Relaxed point defects in Pd9Si2 (Pnma)

Each is one defect in a periodic cell, named by the atoms that it adds and removes. Nearby atoms may have rearranged, and its site needn't be the most stable one. Unless it was free, the lattice is the bulk crystal's, which may come from another functional.

One interstitial N atom (NPd72Si16), relaxed in r2SCAN with the lattice free:
89
Lattice="9.1333 7.4565 0.0279 0.0293 -7.4565 9.4643 18.3251 -14.9129 18.9845" pbc="T T T"
Pd 2.892 0.482 1.209
Pd 10.061 4.24 3.046
Pd 3.547 -0.425 3.826
Pd 9.657 1.867 4.427
Pd 12.296 1.867 5.435
Pd 5.565 -4.142 5.633
Pd 10.788 -0.432 5.914
Pd 4.096 -1.863 6.264
Si 6.634 -1.845 6.426
Pd 8.181 0.483 6.446
Si 10.19 1.867 6.703
Si 6.29 -5.59 7.295
Pd 3.656 -4.164 7.76
Si 11.241 -1.835 7.802
Pd 12.789 0.441 7.788
Pd 8.706 -1.869 7.93
Pd 6.296 -3.277 8.312
Pd 15.429 -0.446 8.34
Pd 10.246 -4.127 8.605
Pd 10.152 0.426 8.574
Pd 7.96 -5.59 8.929
N 3.371 -5.59 9.171
Pd 13.207 -1.877 9.203
Pd 5.326 -5.59 9.579
Pd 10.551 -1.84 10.136
Pd 8.168 -7.895 10.388
Pd 8.168 -3.284 10.388
Pd 12.077 -4.158 10.667
Pd 9.69 -5.59 11.063
Pd 5.54 -7.938 11.151
Si 7.146 -5.59 11.213
Pd 14.671 -3.241 11.22
Si 12.577 -1.872 11.484
Si 7.981 -9.33 12.223
Pd 10.09 -7.963 12.51
Si 11.69 -5.59 12.558
Pd 19.232 -3.25 12.552
Pd 14.197 -5.59 12.703
Pd 7.494 -7.032 13.062
Pd 16.626 -4.164 13.09
Pd 12.693 -7.875 13.339
Pd 12.693 -3.304 13.339
Pd 5.957 -9.315 13.559
Pd 18.813 -5.59 14.002
Pd 8.622 -9.33 14.509
Pd 21.518 -5.59 14.906
Pd 14.751 -11.607 15.114
Pd 14.728 -7.037 15.125
Pd 10.85 -10.742 15.389
Pd 19.983 -7.893 15.417
Pd 13.259 -9.316 15.757
Pd 8.257 -11.671 15.944
Si 15.796 -9.334 15.918
Pd 17.39 -6.965 15.972
Si 19.523 -5.59 16.273
Si 14.95 -13.046 16.963
Pd 12.855 -11.673 17.244
Si 20.403 -9.344 17.295
Pd 21.988 -6.962 17.272
Pd 17.868 -9.31 17.423
Pd 15.438 -10.75 17.812
Pd 24.571 -7.886 17.84
Pd 19.314 -11.605 18.066
Pd 19.408 -7.052 18.098
Pd 16.952 -13.046 18.337
Pd 22.37 -9.302 18.695
Pd 14.299 -13.046 19.257
Pd 19.714 -9.339 19.629
Pd 17.306 -15.336 19.869
Pd 17.306 -10.756 19.869
Pd 12.106 -14.478 20.131
Pd 21.217 -11.661 20.193
Pd 18.739 -13.046 20.562
Pd 14.701 -15.395 20.684
Si 16.24 -13.046 20.661
Pd 23.836 -10.698 20.671
Si 21.739 -9.307 20.976
Si 17.144 -16.762 21.716
Pd 19.261 -15.385 22.017
Si 20.776 -13.046 22.119
Pd 23.364 -13.046 22.137
Pd 16.655 -14.472 22.554
Pd 25.79 -11.604 22.582
Pd 21.872 -10.754 22.81
Pd 15.12 -16.777 23.051
Pd 17.785 -16.762 24.001
Pd 23.914 -14.485 24.607
Pd 19.98 -18.203 24.871
Pd 17.373 -19.118 25.403
